Relaxed structures from a DFT study of W at the coincidence interface of Mo(110) with N-terminated WC-type TaN(0001)

They can include metastable forms and reference structures, such as a clean host or a free molecule. Learned potentials proposed many of the starting structures, and made any amorphous part.

A slab (Mo88N56Ta42W), relaxed in r2SCAN with the first 43 atoms held:
187
Lattice="0 7.7175 0 -13.6428 0 0 0 0 34.03" pbc="T T F"
Ta -7.311 0.34 13.397
Ta -13.247 1.516 13.412
Ta -2.503 2.002 13.376
Ta -5.38 2.527 13.371
Ta -8.296 3.112 13.43
Ta -0.578 4.255 13.393
Ta -3.467 4.739 13.373
Ta -6.343 5.292 13.394
Ta -12.262 6.477 13.447
Ta -1.54 6.986 13.381
Ta -4.421 7.488 13.366
Ta -10.272 0.92 13.471
Ta -11.268 3.704 13.487
Ta -9.288 5.874 13.455
N -6.949 1.996 14.668
N -7.91 4.771 14.691
N -5.987 6.945 14.685
N -8.869 7.511 14.684
N -12.034 0.483 14.808
N -1.248 0.929 14.797
N -4.09 1.382 14.767
N -9.873 2.564 14.752
N -13.005 3.226 14.801
N -2.207 3.646 14.785
N -5.044 4.138 14.751
N -0.305 5.943 14.792
N -3.147 6.373 14.777
N -10.993 5.407 14.867
Mo -2.553 1.939 16.229
Mo -5.4 2.187 16.242
Mo -0.736 4.326 16.245
Mo -3.5 4.634 16.224
Mo -1.613 6.983 16.233
Mo -4.436 7.294 16.222
Mo -13.432 1.659 16.27
Mo -9.119 4.539 16.331
Mo -6.352 4.677 16.347
Mo -12.505 6.724 16.314
Mo -10.798 1.793 16.408
Mo -8.129 2.03 16.39
Mo -9.86 7.12 16.394
Mo -7.203 7.239 16.376
Mo -11.783 4.179 16.456
N -1.128 0.949 6.517
N -4.052 1.507 6.498
N -6.98 2.057 6.526
N -12.823 3.148 6.547
N -2.102 3.708 6.507
N -5.028 4.264 6.503
N -7.954 4.81 6.542
N -0.155 5.907 6.531
N -3.077 6.466 6.499
N -6.004 7.019 6.512
N -11.85 0.388 6.557
N -9.902 2.596 6.564
N -10.876 5.35 6.565
N -8.929 7.561 6.554
Ta -2.456 2.037 7.529
Ta -5.387 2.59 7.528
Ta -3.432 4.795 7.524
Ta -6.365 5.345 7.542
Ta -1.482 6.996 7.541
Ta -4.409 7.552 7.521
Ta -7.343 0.38 7.556
Ta -10.27 0.921 7.598
Ta -13.18 1.476 7.572
Ta -8.32 3.133 7.576
Ta -11.241 3.676 7.6
Ta -0.508 4.236 7.557
Ta -9.296 5.885 7.591
Ta -12.21 6.433 7.588
N -1.174 0.915 9.124
N -4.11 1.458 9.104
N -7.051 2.009 9.132
N -2.151 3.668 9.113
N -5.091 4.213 9.109
N -8.026 4.767 9.15
N -0.198 5.879 9.139
N -3.13 6.421 9.106
N -6.072 6.968 9.118
N -11.9 0.367 9.166
N -9.968 2.568 9.173
N -12.867 3.125 9.156
N -10.934 5.325 9.175
N -8.999 7.526 9.162
Ta -7.361 0.352 10.521
Ta -13.203 1.473 10.536
Ta -2.483 2.011 10.493
Ta -5.409 2.554 10.493
Ta -8.336 3.112 10.542
Ta -0.534 4.226 10.519
Ta -3.458 4.762 10.489
Ta -6.385 5.311 10.509
Ta -1.508 6.977 10.504
Ta -4.433 7.515 10.487
Ta -10.284 0.916 10.566
Ta -11.256 3.676 10.572
Ta -9.31 5.872 10.559
Ta -12.229 6.434 10.555
N -4.101 1.441 11.929
N -2.164 3.663 11.944
N -5.073 4.197 11.937
N -3.132 6.407 11.933
N -6.044 6.954 11.939
N -11.914 0.385 12.007
N -1.191 0.92 11.956
N -7.022 2.002 11.95
N -9.959 2.572 12.016
N -12.885 3.145 11.994
N -8.001 4.765 11.974
N -10.94 5.336 12.027
N -0.218 5.893 11.973
N -8.981 7.523 11.99
Mo -0.846 0.586 18.502
Mo -6.305 0.712 18.495
Mo -3.574 0.688 18.474
Mo -1.764 3.2 18.493
Mo -7.24 3.282 18.495
Mo -4.481 3.28 18.483
Mo -13.585 5.704 18.543
Mo -8.164 5.827 18.525
Mo -2.663 5.808 18.475
Mo -5.398 5.857 18.478
Mo -11.801 0.553 18.595
Mo -9.061 0.659 18.605
Mo -12.706 3.114 18.619
Mo -9.972 3.193 18.625
Mo -10.876 5.729 18.611
Mo -2.689 1.949 20.736
Mo -5.413 1.983 20.734
Mo -3.601 4.54 20.73
Mo -4.499 7.121 20.73
Mo -1.784 7.084 20.74
Mo -13.612 1.925 20.775
Mo -10.861 1.916 20.819
Mo -8.122 1.946 20.792
Mo -11.788 4.489 20.813
Mo -9.03 4.502 20.793
Mo -6.317 4.548 20.752
Mo -0.884 4.51 20.762
Mo -12.701 7.064 20.783
Mo -9.95 7.068 20.798
Mo -7.218 7.102 20.77
Mo -11.785 0.643 23.013
Mo -0.88 0.649 22.981
Mo -9.034 0.658 23.025
Mo -6.316 0.653 22.992
Mo -3.607 0.655 22.962
Mo -12.7 3.218 23.002
Mo -9.957 3.219 23.019
Mo -7.226 3.224 23.011
Mo -4.508 3.228 22.969
Mo -1.791 3.224 22.976
Mo -13.614 5.791 22.991
Mo -10.866 5.792 23.008
Mo -8.137 5.798 23.01
Mo -5.422 5.79 22.982
Mo -2.698 5.8 22.975
Mo -13.61 1.942 25.237
Mo -2.691 1.937 25.205
Mo -5.429 1.955 25.233
Mo -11.783 4.514 25.226
Mo -6.321 4.504 25.233
Mo -3.597 4.511 25.224
Mo -0.873 4.51 25.233
Mo -12.699 7.08 25.233
Mo -9.955 7.081 25.246
Mo -7.225 7.082 25.237
Mo -4.502 7.083 25.21
Mo -1.78 7.087 25.217
Mo -10.871 1.937 25.252
Mo -8.13 1.935 25.256
Mo -9.023 4.49 25.254
Mo -9.049 0.573 27.326
Mo -6.293 0.621 27.336
Mo -3.607 0.655 27.347
Mo -10.049 3.222 27.344
Mo -4.44 3.238 27.336
Mo -8.141 5.809 27.336
W -5.4 5.854 27.305
Mo -11.803 0.616 27.355
Mo -0.884 0.686 27.353
Mo -12.662 3.211 27.365
Mo -1.824 3.231 27.354
Mo -13.599 5.766 27.352
Mo -10.875 5.777 27.355
Mo -2.683 5.832 27.352

A slab (Mo89N56Ta42W), relaxed in r2SCAN with the first 43 atoms held:
188
Lattice="0 7.7175 0 -13.6428 0 0 0 0 34.03" pbc="T T F"
Ta -7.311 0.34 13.397
Ta -13.247 1.516 13.412
Ta -2.503 2.002 13.376
Ta -5.38 2.527 13.371
Ta -8.296 3.112 13.43
Ta -0.578 4.255 13.393
Ta -3.467 4.739 13.373
Ta -6.343 5.292 13.394
Ta -12.262 6.477 13.447
Ta -1.54 6.986 13.381
Ta -4.421 7.488 13.366
Ta -10.272 0.92 13.471
Ta -11.268 3.704 13.487
Ta -9.288 5.874 13.455
N -6.949 1.996 14.668
N -7.91 4.771 14.691
N -5.987 6.945 14.685
N -8.869 7.511 14.684
N -12.034 0.483 14.808
N -1.248 0.929 14.797
N -4.09 1.382 14.767
N -9.873 2.564 14.752
N -13.005 3.226 14.801
N -2.207 3.646 14.785
N -5.044 4.138 14.751
N -0.305 5.943 14.792
N -3.147 6.373 14.777
N -10.993 5.407 14.867
Mo -2.553 1.939 16.229
Mo -5.4 2.187 16.242
Mo -0.736 4.326 16.245
Mo -3.5 4.634 16.224
Mo -1.613 6.983 16.233
Mo -4.436 7.294 16.222
Mo -13.432 1.659 16.27
Mo -9.119 4.539 16.331
Mo -6.352 4.677 16.347
Mo -12.505 6.724 16.314
Mo -10.798 1.793 16.408
Mo -8.129 2.03 16.39
Mo -9.86 7.12 16.394
Mo -7.203 7.239 16.376
Mo -11.783 4.179 16.456
N -1.133 0.95 6.517
N -4.057 1.507 6.498
N -6.985 2.056 6.526
N -12.828 3.148 6.547
N -2.107 3.709 6.507
N -5.033 4.263 6.503
N -7.959 4.809 6.543
N -0.159 5.908 6.531
N -3.082 6.467 6.5
N -6.009 7.019 6.512
N -11.855 0.389 6.557
N -9.907 2.596 6.564
N -10.881 5.35 6.565
N -8.934 7.561 6.555
Ta -2.457 2.037 7.53
Ta -5.388 2.59 7.528
Ta -3.433 4.795 7.524
Ta -6.366 5.344 7.542
Ta -1.483 6.996 7.541
Ta -4.41 7.552 7.522
Ta -7.344 0.38 7.556
Ta -10.271 0.921 7.597
Ta -13.181 1.476 7.572
Ta -8.321 3.133 7.576
Ta -11.242 3.676 7.599
Ta -0.51 4.236 7.557
Ta -9.297 5.885 7.591
Ta -12.211 6.433 7.588
N -1.173 0.915 9.124
N -4.109 1.458 9.104
N -7.05 2.01 9.132
N -2.151 3.668 9.113
N -5.091 4.213 9.109
N -8.025 4.768 9.15
N -0.197 5.879 9.14
N -3.129 6.421 9.106
N -6.071 6.968 9.118
N -11.9 0.367 9.166
N -9.968 2.568 9.173
N -12.867 3.125 9.156
N -10.934 5.325 9.175
N -8.999 7.526 9.162
Ta -7.361 0.352 10.521
Ta -13.203 1.473 10.536
Ta -2.483 2.011 10.494
Ta -5.409 2.554 10.493
Ta -8.336 3.112 10.542
Ta -0.533 4.226 10.519
Ta -3.458 4.762 10.489
Ta -6.385 5.311 10.509
Ta -1.508 6.977 10.504
Ta -4.433 7.515 10.487
Ta -10.284 0.916 10.566
Ta -11.256 3.676 10.572
Ta -9.31 5.872 10.559
Ta -12.229 6.434 10.555
N -4.101 1.441 11.929
N -2.164 3.663 11.944
N -5.073 4.197 11.937
N -3.132 6.407 11.933
N -6.044 6.954 11.939
N -11.914 0.385 12.007
N -1.191 0.92 11.956
N -7.022 2.002 11.95
N -9.959 2.572 12.016
N -12.885 3.145 11.994
N -8.001 4.765 11.974
N -10.94 5.336 12.027
N -0.217 5.893 11.973
N -8.982 7.523 11.99
Mo -0.849 0.585 18.504
Mo -6.304 0.713 18.498
Mo -3.579 0.693 18.471
Mo -1.768 3.2 18.495
Mo -7.241 3.282 18.495
Mo -4.484 3.283 18.483
Mo -13.591 5.705 18.542
Mo -8.167 5.829 18.525
Mo -2.667 5.809 18.476
Mo -5.398 5.858 18.48
Mo -11.802 0.553 18.597
Mo -9.061 0.662 18.605
Mo -12.711 3.116 18.619
Mo -9.973 3.196 18.625
Mo -10.88 5.73 18.608
Mo -5.415 1.982 20.744
Mo -2.693 1.957 20.733
Mo -3.604 4.541 20.73
Mo -4.502 7.119 20.743
Mo -1.79 7.097 20.739
Mo -13.615 1.929 20.773
Mo -10.871 1.919 20.814
Mo -8.127 1.939 20.786
Mo -11.795 4.493 20.81
Mo -9.037 4.496 20.79
Mo -6.322 4.549 20.755
Mo -0.89 4.519 20.764
Mo -12.702 7.064 20.785
Mo -9.95 7.065 20.803
Mo -7.218 7.101 20.765
Mo -11.792 0.643 23
Mo -0.887 0.649 22.984
Mo -9.043 0.656 23.008
Mo -6.326 0.653 22.991
Mo -3.613 0.653 22.977
Mo -12.706 3.222 22.996
Mo -9.96 3.221 23.013
Mo -7.226 3.236 23.013
Mo -4.512 3.236 22.969
Mo -1.799 3.22 22.973
Mo -13.624 5.796 22.996
Mo -10.871 5.79 23.013
Mo -8.134 5.803 23.018
Mo -5.42 5.803 22.977
Mo -2.708 5.799 22.986
Mo -13.605 1.945 25.223
Mo -10.887 1.934 25.234
Mo -8.157 1.926 25.237
Mo -5.414 1.942 25.202
Mo -2.682 1.956 25.213
Mo -11.786 4.515 25.245
Mo -0.875 4.512 25.219
Mo -3.604 4.57 25.194
Mo -7.228 7.027 25.214
Mo -12.707 7.081 25.24
Mo -9.971 7.088 25.238
Mo -4.513 7.088 25.244
Mo -1.796 7.106 25.235
Mo -9.047 4.494 25.259
Mo -6.315 4.51 25.253
Mo -6.306 0.649 27.347
Mo -4.524 3.235 27.342
Mo -1.763 3.205 27.346
Mo -8.203 5.769 27.321
Mo -2.646 5.818 27.311
Mo -11.798 0.625 27.367
Mo -9.088 0.669 27.355
Mo -3.573 0.694 27.416
Mo -0.861 0.691 27.365
Mo -9.993 3.184 27.376
Mo -7.263 3.179 27.424
Mo -12.704 3.255 27.365
Mo -10.852 5.782 27.359
Mo -0.004 5.812 27.351
W -5.409 1.94 29.119

A slab (Mo88N56Ta42W), relaxed in r2SCAN with the first 43 atoms held:
187
Lattice="0 7.7175 0 -13.6428 0 0 0 0 34.03" pbc="T T F"
Ta -7.311 0.34 13.397
Ta -13.247 1.516 13.412
Ta -2.503 2.002 13.376
Ta -5.38 2.527 13.371
Ta -8.296 3.112 13.43
Ta -0.578 4.255 13.393
Ta -3.467 4.739 13.373
Ta -6.343 5.292 13.394
Ta -12.262 6.477 13.447
Ta -1.54 6.986 13.381
Ta -4.421 7.488 13.366
Ta -10.272 0.92 13.471
Ta -11.268 3.704 13.487
Ta -9.288 5.874 13.455
N -6.949 1.996 14.668
N -7.91 4.771 14.691
N -5.987 6.945 14.685
N -8.869 7.511 14.684
N -12.034 0.483 14.808
N -1.248 0.929 14.797
N -4.09 1.382 14.767
N -9.873 2.564 14.752
N -13.005 3.226 14.801
N -2.207 3.646 14.785
N -5.044 4.138 14.751
N -0.305 5.943 14.792
N -3.147 6.373 14.777
N -10.993 5.407 14.867
Mo -2.553 1.939 16.229
Mo -5.4 2.187 16.242
Mo -0.736 4.326 16.245
Mo -3.5 4.634 16.224
Mo -1.613 6.983 16.233
Mo -4.436 7.294 16.222
Mo -13.432 1.659 16.27
Mo -9.119 4.539 16.331
Mo -6.352 4.677 16.347
Mo -12.505 6.724 16.314
Mo -10.798 1.793 16.408
Mo -8.129 2.03 16.39
Mo -9.86 7.12 16.394
Mo -7.203 7.239 16.376
Mo -11.783 4.179 16.456
N -1.13 0.949 6.517
N -4.055 1.506 6.498
N -6.982 2.056 6.526
N -12.826 3.148 6.547
N -2.104 3.708 6.507
N -5.03 4.263 6.503
N -7.956 4.809 6.543
N -0.157 5.907 6.531
N -3.079 6.466 6.499
N -6.007 7.019 6.512
N -11.853 0.388 6.557
N -9.904 2.596 6.564
N -10.878 5.349 6.565
N -8.931 7.561 6.554
Ta -2.457 2.037 7.529
Ta -5.387 2.59 7.528
Ta -3.432 4.795 7.524
Ta -6.365 5.345 7.542
Ta -1.482 6.996 7.541
Ta -4.41 7.552 7.521
Ta -7.344 0.38 7.557
Ta -10.27 0.921 7.597
Ta -13.181 1.476 7.572
Ta -8.321 3.133 7.576
Ta -11.241 3.676 7.6
Ta -0.509 4.236 7.557
Ta -9.296 5.885 7.591
Ta -12.211 6.433 7.588
N -1.173 0.915 9.124
N -4.11 1.458 9.104
N -7.05 2.01 9.132
N -2.151 3.668 9.113
N -5.091 4.213 9.109
N -8.026 4.768 9.15
N -0.197 5.879 9.14
N -3.129 6.421 9.106
N -6.071 6.968 9.118
N -11.9 0.367 9.166
N -9.968 2.568 9.173
N -12.867 3.125 9.156
N -10.934 5.325 9.175
N -8.999 7.526 9.162
Ta -7.361 0.352 10.521
Ta -13.203 1.473 10.536
Ta -2.483 2.011 10.494
Ta -5.409 2.554 10.493
Ta -8.336 3.112 10.542
Ta -0.533 4.226 10.519
Ta -3.458 4.762 10.489
Ta -6.385 5.311 10.509
Ta -1.508 6.977 10.504
Ta -4.433 7.515 10.487
Ta -10.284 0.916 10.566
Ta -11.256 3.676 10.572
Ta -9.31 5.872 10.559
Ta -12.229 6.434 10.555
N -4.101 1.441 11.929
N -2.164 3.663 11.944
N -5.073 4.197 11.937
N -3.132 6.407 11.933
N -6.044 6.954 11.939
N -11.914 0.385 12.007
N -1.191 0.92 11.956
N -7.022 2.002 11.95
N -9.959 2.572 12.016
N -12.885 3.145 11.994
N -8.001 4.765 11.974
N -10.94 5.336 12.027
N -0.218 5.894 11.973
N -8.981 7.523 11.99
Mo -0.848 0.585 18.5
Mo -6.306 0.711 18.495
Mo -3.577 0.686 18.474
Mo -1.768 3.197 18.496
Mo -7.241 3.281 18.494
Mo -4.485 3.278 18.481
Mo -13.591 5.701 18.544
Mo -8.166 5.826 18.525
Mo -2.666 5.803 18.478
Mo -5.401 5.853 18.477
Mo -11.804 0.549 18.596
Mo -9.062 0.659 18.605
Mo -12.708 3.111 18.619
Mo -9.974 3.193 18.625
Mo -10.879 5.727 18.611
Mo -5.418 1.978 20.741
Mo -2.691 1.95 20.735
Mo -3.604 4.537 20.729
Mo -4.503 7.117 20.733
Mo -1.789 7.082 20.745
Mo -13.62 1.92 20.777
Mo -10.871 1.915 20.816
Mo -8.131 1.937 20.788
Mo -11.8 4.483 20.81
Mo -9.037 4.497 20.795
Mo -6.32 4.543 20.76
Mo -0.884 4.506 20.762
Mo -12.705 7.059 20.786
Mo -9.956 7.059 20.802
Mo -7.219 7.097 20.77
Mo -11.797 0.637 23.008
Mo -6.325 0.65 22.981
Mo -3.609 0.642 22.957
Mo -0.886 0.641 22.985
Mo -9.048 0.652 23.004
Mo -12.705 3.211 23.009
Mo -9.968 3.219 23.008
Mo -7.223 3.238 23.009
Mo -4.511 3.213 22.974
Mo -1.803 3.217 22.984
Mo -13.623 5.786 23
Mo -10.872 5.787 23.017
Mo -8.142 5.802 23.014
Mo -5.429 5.782 22.981
Mo -2.698 5.788 22.966
Mo -13.617 1.932 25.245
Mo -8.15 1.918 25.179
Mo -5.442 1.945 25.219
Mo -2.696 1.948 25.201
Mo -11.791 4.498 25.249
Mo -3.629 4.532 25.224
Mo -0.882 4.509 25.236
Mo -9.97 7.054 25.229
Mo -7.205 7.059 25.232
Mo -4.5 7.085 25.156
Mo -1.801 7.099 25.243
W -10.87 1.905 25.258
Mo -9.031 4.472 25.256
Mo -6.322 4.503 25.267
Mo -12.705 7.072 25.253
Mo -3.689 0.707 27.345
Mo -9.959 3.155 27.34
Mo -1.816 3.229 27.344
Mo -4.413 3.286 27.318
Mo -8.247 5.702 27.334
Mo -2.723 5.851 27.312
Mo -11.789 0.608 27.373
Mo -8.983 0.565 27.353
Mo -0.896 0.673 27.357
Mo -12.673 3.227 27.36
Mo -10.866 5.768 27.356
Mo -0.008 5.772 27.36
Mo -6.759 1.779 27.526
Mo -5.886 7.177 27.525

A slab (Mo89N56Ta42W), relaxed in r2SCAN with the first 43 atoms held:
188
Lattice="0 7.7175 0 -13.6428 0 0 0 0 34.03" pbc="T T F"
Ta -7.311 0.34 13.397
Ta -13.247 1.516 13.412
Ta -2.503 2.002 13.376
Ta -5.38 2.527 13.371
Ta -8.296 3.112 13.43
Ta -0.578 4.255 13.393
Ta -3.467 4.739 13.373
Ta -6.343 5.292 13.394
Ta -12.262 6.477 13.447
Ta -1.54 6.986 13.381
Ta -4.421 7.488 13.366
Ta -10.272 0.92 13.471
Ta -11.268 3.704 13.487
Ta -9.288 5.874 13.455
N -6.949 1.996 14.668
N -7.91 4.771 14.691
N -5.987 6.945 14.685
N -8.869 7.511 14.684
N -12.034 0.483 14.808
N -1.248 0.929 14.797
N -4.09 1.382 14.767
N -9.873 2.564 14.752
N -13.005 3.226 14.801
N -2.207 3.646 14.785
N -5.044 4.138 14.751
N -0.305 5.943 14.792
N -3.147 6.373 14.777
N -10.993 5.407 14.867
Mo -2.553 1.939 16.229
Mo -5.4 2.187 16.242
Mo -0.736 4.326 16.245
Mo -3.5 4.634 16.224
Mo -1.613 6.983 16.233
Mo -4.436 7.294 16.222
Mo -13.432 1.659 16.27
Mo -9.119 4.539 16.331
Mo -6.352 4.677 16.347
Mo -12.505 6.724 16.314
Mo -10.798 1.793 16.408
Mo -8.129 2.03 16.39
Mo -9.86 7.12 16.394
Mo -7.203 7.239 16.376
Mo -11.783 4.179 16.456
W -4.733 5.91 5.538
N -5.067 4.237 6.288
N -3.11 6.454 6.294
N -6.048 7 6.307
N -1.17 0.929 6.488
N -4.092 1.483 6.455
N -7.027 2.04 6.48
N -12.842 3.128 6.544
N -2.158 3.72 6.487
N -7.978 4.808 6.517
N -0.192 5.877 6.514
N -8.949 7.566 6.534
N -11.862 0.397 6.564
N -9.948 2.592 6.552
N -10.913 5.348 6.57
Ta -2.501 2.015 7.449
Ta -5.399 2.557 7.547
Ta -8.287 3.12 7.511
Ta -0.547 4.232 7.527
Ta -7.299 0.364 7.597
Ta -10.252 0.909 7.567
Ta -13.229 1.445 7.571
Ta -11.25 3.677 7.58
Ta -3.419 4.757 7.648
Ta -9.274 5.896 7.561
Ta -12.256 6.444 7.581
Ta -1.512 6.983 7.575
Ta -6.409 5.312 7.652
Ta -4.432 7.594 7.653
N -1.167 0.898 9.123
N -4.118 1.473 9.123
N -7.034 1.995 9.118
N -12.874 3.121 9.142
N -2.15 3.679 9.125
N -5.079 4.225 9.088
N -8.011 4.77 9.144
N -0.205 5.888 9.133
N -3.135 6.429 9.094
N -6.053 6.969 9.109
N -8.984 7.525 9.149
N -11.908 0.355 9.164
N -9.972 2.562 9.164
N -10.935 5.317 9.165
Ta -7.361 0.351 10.52
Ta -13.202 1.47 10.533
Ta -2.478 2.013 10.485
Ta -5.411 2.559 10.493
Ta -8.339 3.109 10.528
Ta -0.53 4.226 10.514
Ta -3.454 4.764 10.504
Ta -6.386 5.311 10.52
Ta -1.506 6.978 10.504
Ta -4.431 7.521 10.504
Ta -10.287 0.913 10.556
Ta -11.257 3.672 10.564
Ta -9.313 5.87 10.551
Ta -12.229 6.43 10.552
N -4.099 1.449 11.93
N -7.025 2.004 11.945
N -2.161 3.661 11.943
N -5.074 4.197 11.94
N -3.131 6.409 11.938
N -6.045 6.955 11.942
N -11.913 0.384 12.004
N -1.191 0.92 11.953
N -9.959 2.57 12.009
N -12.885 3.145 11.992
N -8.005 4.762 11.969
N -10.939 5.333 12.024
N -0.217 5.892 11.972
N -8.983 7.521 11.985
Mo -0.847 0.587 18.5
Mo -6.305 0.712 18.494
Mo -3.575 0.688 18.474
Mo -1.767 3.2 18.495
Mo -7.24 3.283 18.494
Mo -4.484 3.28 18.48
Mo -13.589 5.704 18.544
Mo -8.165 5.828 18.525
Mo -2.665 5.806 18.477
Mo -5.4 5.855 18.477
Mo -11.803 0.552 18.596
Mo -9.061 0.661 18.605
Mo -12.706 3.114 18.619
Mo -9.973 3.196 18.625
Mo -10.878 5.729 18.611
Mo -5.416 1.983 20.74
Mo -2.688 1.955 20.735
Mo -3.601 4.542 20.729
Mo -4.5 7.122 20.733
Mo -1.786 7.087 20.745
Mo -13.617 1.925 20.777
Mo -10.868 1.919 20.818
Mo -8.128 1.942 20.787
Mo -11.797 4.488 20.81
Mo -9.035 4.501 20.796
Mo -6.317 4.548 20.759
Mo -0.881 4.511 20.762
Mo -12.701 7.064 20.787
Mo -9.953 7.063 20.801
Mo -7.216 7.101 20.768
Mo -11.792 0.644 23.009
Mo -3.604 0.649 22.955
Mo -0.88 0.648 22.985
Mo -9.044 0.658 23.004
Mo -6.321 0.657 22.98
Mo -12.701 3.218 23.008
Mo -9.965 3.225 23.009
Mo -7.22 3.243 23.009
Mo -4.508 3.22 22.974
Mo -1.799 3.223 22.983
Mo -13.619 5.793 22.999
Mo -10.868 5.794 23.018
Mo -8.138 5.808 23.013
Mo -5.426 5.788 22.981
Mo -2.694 5.795 22.965
Mo -13.611 1.941 25.245
Mo -8.148 1.926 25.178
Mo -5.437 1.953 25.216
Mo -2.691 1.956 25.199
Mo -11.787 4.505 25.249
Mo -3.624 4.541 25.223
Mo -0.878 4.516 25.234
Mo -9.964 7.063 25.229
Mo -7.199 7.068 25.232
Mo -4.495 7.094 25.156
Mo -1.796 7.107 25.241
Mo -10.865 1.911 25.263
Mo -9.027 4.481 25.252
Mo -6.317 4.512 25.267
Mo -12.701 7.079 25.25
Mo -3.684 0.715 27.342
Mo -9.956 3.155 27.328
Mo -1.811 3.238 27.341
Mo -4.409 3.293 27.316
Mo -8.247 5.707 27.333
Mo -2.718 5.861 27.311
Mo -11.784 0.619 27.364
Mo -8.976 0.569 27.357
Mo -0.889 0.682 27.356
Mo -12.672 3.239 27.362
Mo -10.861 5.777 27.354
Mo -0.003 5.783 27.357
Mo -6.755 1.786 27.521
Mo -5.883 7.183 27.525
